Relaxed surfaces of AlSi7NC7 (Pmn21)

Miller indices refer to the conventional cell with roughly a = 3.1 Å, b = 21.4 Å, c = 5.0 Å. A slab's termination, or an adsorbate's site, needn't be the most stable one. Unless it was free, the lattice is the bulk crystal's, which may come from another functional.

A (010) slab (2 Al, 14 C, 2 N and 14 Si atoms), relaxed in r2SCAN+rVV10 with the first 16 atoms held:
32
Lattice="3.0749 0 0 0 5.0415 0 0 0 33.5118" pbc="T T F"
Si 0 0.007 12.372
C 0 3.155 12.389
C 1.537 0.636 13.256
Si 1.537 2.532 13.269
Si 1.537 0.008 15.034
C 1.537 3.155 15.043
C 0 0.635 15.92
Si 0 2.53 15.927
Si 0 0.009 17.695
C 0 3.155 17.701
C 1.537 0.635 18.581
Si 1.537 2.53 18.587
Si 1.537 0.009 20.355
C 1.537 3.156 20.362
C 0 0.635 21.239
Si 0 2.529 21.248
N 0 3.064 7.016
Al 0 4.796 7.324
Al 1.537 2.478 7.819
N 1.537 0.552 7.983
C 1.537 3.165 9.743
Si 1.537 5.018 9.76
C 0 0.652 10.577
Si 0 2.558 10.594
Si 0 0.023 23.025
C 0 3.164 23.029
C 1.537 0.635 23.901
Si 1.537 2.517 23.889
C 1.537 3.223 25.717
Si 1.537 0.069 25.752
Si 0 2.428 26.325
C 0 0.709 26.478

A (140) slab (8 Al, 56 C, 8 N and 56 Si atoms), relaxed in r2SCAN+rVV10:
128
Lattice="5.0415 0 0 0 24.6033 0 0 0 22.8367" pbc="T T F"
C 0.675 22.658 7.032
N 0.584 1.225 7.088
C 0.699 4.221 7.068
C 0.697 7.303 7.072
C 0.697 10.378 7.072
C 0.698 13.45 7.07
C 0.698 16.52 7.064
C 0.695 19.589 7.058
Al 2.358 1.162 7.172
Si 2.42 4.236 7.247
Si 2.416 7.311 7.227
Si 2.417 10.382 7.226
Si 2.417 13.455 7.226
Si 2.417 16.528 7.225
Si 2.414 19.604 7.216
Si 2.371 22.66 7.238
Si 0.038 2.699 7.809
Si 0.058 5.763 7.796
C 3.213 5.779 7.833
Si 0.057 8.841 7.798
C 3.212 8.847 7.833
Si 0.058 11.915 7.798
C 3.213 11.918 7.832
Si 0.059 14.986 7.796
C 3.213 14.992 7.833
Si 0.059 18.055 7.792
C 3.212 18.069 7.832
Si 0.063 21.13 7.793
C 3.21 21.15 7.85
N 3.089 24.165 7.792
Al 5.005 24.256 7.782
C 3.219 2.723 7.856
C 0.633 2.681 9.647
C 0.626 14.986 9.649
C 0.623 18.054 9.641
C 0.626 21.11 9.634
Si 2.524 2.699 9.667
C 0.628 5.766 9.651
Si 2.512 5.775 9.666
C 0.626 8.841 9.652
Si 2.51 8.846 9.664
C 0.626 11.915 9.651
Si 2.51 11.919 9.664
Si 2.509 14.993 9.665
Si 2.506 18.069 9.663
Si 2.478 21.125 9.66
Al 2.429 24.21 9.661
N 0.516 24.292 9.687
C 3.158 1.187 10.54
Si 5.022 1.173 10.528
Si 0.01 4.229 10.52
C 3.154 4.243 10.526
Si 0.01 7.304 10.522
C 3.154 7.311 10.522
Si 0.01 10.379 10.522
C 3.154 10.382 10.521
Si 0.01 13.452 10.522
C 3.154 13.456 10.521
Si 0.012 16.523 10.52
C 3.154 16.534 10.522
Si 0.016 19.594 10.519
C 3.153 19.617 10.531
N 3.04 22.612 10.482
Al 4.969 22.697 10.52
C 0.633 1.144 12.306
Si 2.537 1.166 12.318
C 0.634 4.227 12.314
Si 2.533 4.237 12.317
C 0.633 7.304 12.316
Si 2.531 7.309 12.315
C 0.633 10.378 12.316
Si 2.53 10.382 12.314
C 0.633 13.449 12.315
Si 2.531 13.456 12.314
C 0.634 16.518 12.311
Si 2.531 16.531 12.316
C 0.637 19.573 12.297
Si 2.501 19.587 12.308
Al 2.448 22.666 12.316
N 0.52 22.751 12.355
N 3.037 21.072 13.149
C 3.144 2.706 13.196
Si 5.026 2.692 13.173
C 3.147 5.774 13.188
Si 5.03 5.767 13.172
C 3.147 8.845 13.185
Si 5.03 8.842 13.173
C 3.147 11.919 13.185
Si 5.031 11.915 13.172
C 3.148 14.994 13.186
Si 5.033 14.986 13.17
Si 0.004 18.062 13.17
C 3.154 18.079 13.19
Al 4.949 21.154 13.176
Si 4.998 24.239 13.176
C 3.146 24.253 13.203
C 0.691 2.691 15.005
Si 2.58 2.705 15.045
C 0.692 5.768 15.004
Si 2.579 5.774 15.041
C 0.692 8.842 15.004
Si 2.579 8.846 15.039
C 0.691 11.914 15.004
Si 2.578 11.92 15.039
C 0.692 14.981 15.004
Si 2.579 14.997 15.041
C 0.699 18.038 14.981
Si 2.559 18.061 15.027
N 0.568 21.199 15.045
C 0.689 24.213 14.987
Si 2.583 24.234 15.043
Al 2.484 21.108 15.054
Si 4.935 1.156 15.621
Si 4.937 4.232 15.612
Si 4.938 7.306 15.611
Si 4.937 10.378 15.61
Si 4.937 13.45 15.61
Si 4.941 16.525 15.59
Si 4.892 22.703 15.599
N 3.105 19.536 15.749
Al 4.879 19.599 15.664
C 3.216 1.171 15.779
C 3.218 4.24 15.773
C 3.218 7.31 15.766
C 3.218 10.382 15.764
C 3.217 13.457 15.765
C 3.22 16.539 15.768
C 3.196 22.706 15.805

A (010) slab (2 Al, 14 C, 2 N and 14 Si atoms), relaxed in r2SCAN+rVV10 with the first 16 atoms held:
32
Lattice="3.0749 0 0 0 5.0415 0 0 0 33.4636" pbc="T T F"
C 1.537 3.165 12.34
Si 1.537 5.027 12.324
C 0 0.641 13.177
Si 0 2.542 13.202
Si 0 0.007 14.966
C 0 3.155 14.983
C 1.537 0.636 15.85
Si 1.537 2.532 15.863
Si 1.537 0.008 17.628
C 1.537 3.155 17.637
C 0 0.635 18.514
Si 0 2.53 18.521
Si 0 0.009 20.289
C 0 3.155 20.295
C 1.537 0.635 21.175
Si 1.537 2.53 21.181
C 1.537 3.265 7.109
Si 1.537 4.986 7.231
C 0 0.743 7.775
Si 0 2.601 7.785
N 0 3.05 9.578
Al 0 4.962 9.662
Al 1.537 2.466 10.509
N 1.537 0.534 10.595
Si 1.537 0.022 22.96
C 1.537 3.163 22.962
C 0 0.634 23.836
Si 0 2.517 23.822
Si 0 0.069 25.686
C 0 3.223 25.651
Si 1.537 2.427 26.259
C 1.537 0.708 26.412

A (130) slab (8 Al, 56 C, 8 N and 56 Si atoms), relaxed in r2SCAN+rVV10:
128
Lattice="5.0415 0 0 0 23.2193 0 0 0 25.5915" pbc="T T F"
C 0.715 21.207 6.948
Si 2.41 21.286 7.233
C 0.704 18.147 7.375
Si 2.425 18.18 7.526
C 0.699 15.082 7.744
N 3.138 22.742 7.705
Al 4.934 22.679 7.759
Si 2.419 15.109 7.897
Si 0.073 19.774 7.91
C 3.216 19.79 7.969
C 0.695 12.021 8.115
Si 2.415 12.045 8.266
Si 0.062 16.702 8.277
C 3.214 16.714 8.315
C 0.691 8.962 8.486
Si 2.412 8.985 8.635
Si 0.058 13.639 8.646
C 3.211 13.647 8.683
C 0.687 5.904 8.848
Si 2.407 5.93 9.002
Si 0.054 10.579 9.018
C 3.208 10.586 9.051
C 0.683 2.837 9.192
Si 2.408 2.87 9.413
Si 0.05 7.519 9.386
C 3.204 7.528 9.419
Al 2.46 23.046 9.406
N 0.545 23.117 9.479
Si 0.047 4.459 9.746
C 3.2 4.477 9.784
C 0.634 19.957 9.752
Si 2.492 19.977 9.783
C 0.625 16.907 10.114
Si 2.508 16.926 10.133
C 3.193 1.449 10.205
Si 0.008 1.459 10.16
C 0.623 13.85 10.486
Si 2.507 13.862 10.501
N 3.047 21.537 10.472
Al 4.977 21.613 10.514
Si 0.023 18.545 10.803
C 3.159 18.565 10.818
C 0.621 10.793 10.859
Si 2.505 10.8 10.87
C 0.62 7.733 11.228
Si 2.504 7.74 11.239
Si 0.012 15.484 11.164
C 3.153 15.497 11.171
Si 0.006 12.427 11.535
C 3.149 12.432 11.536
C 0.621 4.67 11.59
Si 2.507 4.683 11.615
Si 0.004 9.367 11.906
C 3.148 9.371 11.903
C 0.634 1.598 11.95
Si 2.529 1.619 11.975
Si 0.005 6.305 12.274
C 3.148 6.314 12.272
Al 2.449 21.785 12.263
N 0.526 21.873 12.311
Si 0.003 3.247 12.642
C 0.64 18.721 12.57
Si 2.499 18.731 12.58
C 3.148 3.262 12.65
C 0.627 15.682 12.941
Si 2.524 15.697 12.949
C 3.16 0.223 13.021
Si 5.02 0.213 13.012
C 0.628 12.63 13.319
Si 2.525 12.639 13.318
N 3.047 20.29 13.28
Al 4.969 20.378 13.329
Si 0.008 17.324 13.616
C 3.154 17.346 13.641
C 0.627 9.573 13.688
Si 2.525 9.577 13.685
C 3.142 14.274 14.002
Si 5.028 14.261 13.977
C 0.629 6.512 14.056
Si 2.527 6.517 14.056
C 0.632 3.447 14.421
Si 2.533 3.459 14.428
C 3.14 11.211 14.364
Si 5.025 11.203 14.352
Si 5.026 8.144 14.721
C 3.142 8.151 14.732
C 0.638 0.379 14.773
Si 2.544 0.399 14.788
C 3.144 5.093 15.105
Si 5.027 5.082 15.09
N 0.527 20.626 15.119
Al 2.456 20.55 15.077
C 0.673 17.495 15.387
Si 2.529 17.485 15.432
C 3.145 2.037 15.477
Si 5.029 2.018 15.459
C 0.68 14.466 15.807
Si 2.568 14.484 15.846
C 3.154 22.206 15.84
Si 5.012 22.186 15.809
N 3.065 19.046 16.113
C 0.684 11.416 16.173
Si 2.571 11.424 16.205
Si 4.929 16.074 16.179
Al 4.981 19.117 16.186
C 3.204 16.107 16.4
C 0.687 8.358 16.54
Si 2.574 8.365 16.574
Si 4.927 13.014 16.589
C 3.207 13.04 16.744
C 0.69 5.296 16.909
Si 2.578 5.305 16.946
Si 4.932 9.959 16.956
C 3.212 9.981 17.106
C 0.693 2.23 17.276
Si 2.583 2.242 17.314
Si 4.936 6.899 17.325
C 3.216 6.923 17.477
C 0.695 22.373 17.623
Si 4.939 3.835 17.694
Si 2.594 22.389 17.682
C 3.219 3.861 17.848
Al 2.413 19.484 17.833
N 0.617 19.421 17.886
Si 4.946 0.763 18.066
C 3.224 0.797 18.217
Si 4.931 20.877 18.358
C 3.236 20.956 18.644

A (120) slab (8 Al, 56 C, 8 N and 56 Si atoms), relaxed in r2SCAN+rVV10:
128
Lattice="5.0415 0 0 0 22.178 0 0 0 25.4972" pbc="T T F"
C 0.721 3.874 7.006
C 0.717 14.959 6.991
Si 2.45 3.993 7.209
Si 2.442 15.064 7.201
C 3.239 5.567 7.481
C 3.239 16.626 7.507
Si 4.969 5.349 7.615
Si 4.971 16.421 7.629
N 0.578 0.95 7.767
C 0.692 11.966 7.776
Al 2.355 0.91 7.867
Si 2.413 12.008 7.927
Si 0.03 2.555 8.102
C 3.209 2.595 8.128
Si 0.05 13.634 8.096
C 3.203 13.65 8.123
C 0.689 8.98 8.538
C 0.67 20.031 8.511
Si 2.413 9.017 8.698
Si 2.371 20.083 8.717
Al 5 21.77 8.828
Si 0.05 10.651 8.859
C 3.204 10.662 8.891
N 3.083 21.683 8.86
Si 2.551 6.016 9.135
C 0.663 6.009 9.175
C 0.659 17.076 9.187
Si 2.544 17.092 9.152
Si 0.032 7.702 9.649
C 3.188 7.687 9.683
Si 0.041 18.774 9.657
C 3.191 18.781 9.701
C 0.633 2.989 9.892
Si 2.531 3.019 9.906
C 0.624 14.083 9.9
Si 2.513 14.102 9.919
Si 0.01 4.695 10.405
C 3.155 4.727 10.4
Si 0.01 15.773 10.424
C 3.153 15.804 10.42
N 0.517 0.082 10.668
C 0.623 11.092 10.658
Si 2.508 11.1 10.672
Al 2.433 22.175 10.668
Si 5.028 1.732 11.119
C 3.161 1.753 11.122
Si 0.012 12.798 11.126
C 3.153 12.807 11.123
C 0.63 8.093 11.416
Si 2.519 8.104 11.423
C 0.637 19.142 11.416
Si 2.493 19.168 11.429
Si 0.009 9.808 11.88
C 3.152 9.815 11.882
N 3.044 20.824 11.862
Al 4.975 20.912 11.872
C 0.634 5.122 12.129
Si 2.529 5.13 12.126
C 0.631 16.194 12.145
Si 2.523 16.209 12.146
Si 0.003 6.821 12.636
C 3.152 6.825 12.636
Si 0.014 17.897 12.648
C 3.156 17.92 12.652
C 0.635 2.126 12.845
Si 2.535 2.149 12.849
C 0.631 13.221 12.861
Si 2.523 13.225 12.862
Si 0.002 3.838 13.351
C 3.152 3.853 13.353
Si 0.008 14.917 13.371
C 3.154 14.924 13.368
C 0.631 10.232 13.616
Si 2.529 10.238 13.617
Al 2.454 21.312 13.625
N 0.523 21.4 13.636
C 3.158 0.905 14.081
Si 5.014 0.879 14.068
Si 5.04 11.942 14.075
C 3.151 11.953 14.081
C 0.632 7.239 14.375
Si 2.533 7.248 14.371
C 0.64 18.293 14.375
Si 2.507 18.314 14.379
Si 5.029 8.947 14.825
C 3.144 8.955 14.839
N 3.037 19.964 14.829
Al 4.953 20.049 14.829
C 0.633 4.242 15.077
Si 2.531 4.273 15.074
C 0.634 15.319 15.098
Si 2.53 15.351 15.092
Si 5.034 5.944 15.578
C 3.145 5.964 15.597
Si 0.01 17.027 15.591
C 3.154 17.058 15.605
C 0.67 1.265 15.796
Si 2.562 1.272 15.84
Si 2.553 12.345 15.848
C 0.667 12.359 15.814
Si 0.023 2.954 16.345
C 3.179 2.971 16.31
C 3.184 14.037 16.322
Si 0.03 14.031 16.362
C 0.684 9.384 16.606
Si 2.571 9.395 16.638
N 0.562 20.541 16.638
Al 2.479 20.454 16.669
Si 4.934 11.029 16.799
Si 4.892 22.142 16.781
C 3.191 0.015 16.986
C 3.21 11.066 16.959
C 0.682 6.397 17.374
Si 2.571 6.412 17.401
C 0.688 17.451 17.37
Si 2.551 17.491 17.395
Si 4.933 8.038 17.57
Al 4.875 19.136 17.63
C 3.212 8.08 17.721
N 3.099 19.096 17.731
Si 2.45 3.625 17.868
Si 2.448 14.697 17.882
C 0.718 3.42 17.99
C 0.718 14.48 18.016
Si 4.963 4.982 18.296
Si 4.971 16.053 18.289
C 3.238 5.087 18.507
C 3.242 16.173 18.492

A (010) slab (4 Al, 28 C, 4 N and 28 Si atoms), relaxed in r2SCAN+rVV10 with the first 36 atoms held:
64
Lattice="3.0749 0 0 0 5.0415 0 0 0 54.7719" pbc="T T F"
C 1.537 0.636 15.85
Si 1.537 2.532 15.863
Si 1.537 0.008 17.628
C 1.537 3.155 17.637
C 0 0.635 18.514
Si 0 2.53 18.521
Si 0 0.009 20.289
C 0 3.155 20.295
C 1.537 0.635 21.175
Si 1.537 2.53 21.181
Si 1.537 0.009 22.949
C 1.537 3.156 22.956
C 0 0.635 23.833
Si 0 2.529 23.842
Si 0 0.011 25.607
C 0 3.157 25.62
C 1.537 0.634 26.487
Si 1.537 2.528 26.504
Si 1.537 0.021 28.268
C 1.537 3.162 28.293
C 0 0.645 29.13
Si 0 2.506 29.146
N 0 3.053 30.862
Al 0 4.978 30.957
Al 1.537 2.457 31.821
N 1.537 0.532 31.916
C 1.537 3.165 33.648
Si 1.537 5.027 33.632
C 0 0.641 34.485
Si 0 2.542 34.51
Si 0 0.007 36.274
C 0 3.155 36.291
C 1.537 0.636 37.158
Si 1.537 2.532 37.171
Si 1.537 0.008 38.936
C 1.537 3.155 38.945
C 1.537 3.265 7.115
Si 1.537 4.986 7.234
C 0 0.744 7.778
Si 0 2.601 7.791
N 0 3.049 9.584
Al 0 4.962 9.664
Al 1.537 2.465 10.515
N 1.537 0.534 10.596
C 1.537 3.167 12.349
Si 1.537 5.025 12.324
C 0 0.643 13.172
Si 0 2.545 13.204
Si 0 0.007 14.966
C 0 3.155 14.985
C 0 0.635 39.821
Si 0 2.529 39.828
Si 0 0.011 41.598
C 0 3.156 41.605
C 1.537 0.634 42.48
Si 1.537 2.526 42.485
Si 1.537 0.021 44.265
C 1.537 3.162 44.267
C 0 0.633 45.141
Si 0 2.516 45.127
Si 0 0.067 46.992
C 0 3.221 46.956
Si 1.537 2.426 47.564
C 1.537 0.707 47.717

A (010) slab (4 Al, 28 C, 4 N and 28 Si atoms), relaxed in r2SCAN+rVV10 with the first 36 atoms held:
64
Lattice="3.0749 0 0 0 5.0415 0 0 0 54.8201" pbc="T T F"
C 0 0.635 15.92
Si 0 2.53 15.927
Si 0 0.009 17.695
C 0 3.155 17.701
C 1.537 0.635 18.581
Si 1.537 2.53 18.587
Si 1.537 0.009 20.355
C 1.537 3.156 20.362
C 0 0.635 21.239
Si 0 2.529 21.248
Si 0 0.011 23.013
C 0 3.157 23.026
C 1.537 0.634 23.893
Si 1.537 2.528 23.91
Si 1.537 0.021 25.674
C 1.537 3.162 25.699
C 0 0.645 26.536
Si 0 2.506 26.552
N 0 3.053 28.268
Al 0 4.978 28.363
Al 1.537 2.457 29.227
N 1.537 0.532 29.322
Si 1.537 5.027 31.039
C 1.537 3.165 31.055
C 0 0.641 31.891
Si 0 2.542 31.916
Si 0 0.007 33.681
C 0 3.155 33.697
C 1.537 0.636 34.564
Si 1.537 2.532 34.577
Si 1.537 0.008 36.342
C 1.537 3.155 36.351
C 0 0.635 37.228
Si 0 2.53 37.235
Si 0 0.009 39.004
C 0 3.155 39.009
N 0 3.061 7.018
Al 0 4.793 7.326
Al 1.537 2.475 7.82
N 1.537 0.549 7.985
C 1.537 3.163 9.745
Si 1.537 5.016 9.763
C 0 0.649 10.581
Si 0 2.556 10.596
Si 0 0.003 12.378
C 0 3.154 12.391
C 1.537 0.637 13.255
Si 1.537 2.534 13.268
Si 1.537 0.007 15.035
C 1.537 3.155 15.044
C 1.537 0.634 39.889
Si 1.537 2.529 39.894
Si 1.537 0.011 41.665
C 1.537 3.156 41.67
C 0 0.634 42.547
Si 0 2.526 42.551
Si 0 0.02 44.332
C 0 3.161 44.333
C 1.537 0.633 45.208
Si 1.537 2.515 45.193
C 1.537 3.221 47.023
Si 1.537 0.067 47.058
Si 0 2.426 47.631
C 0 0.706 47.784
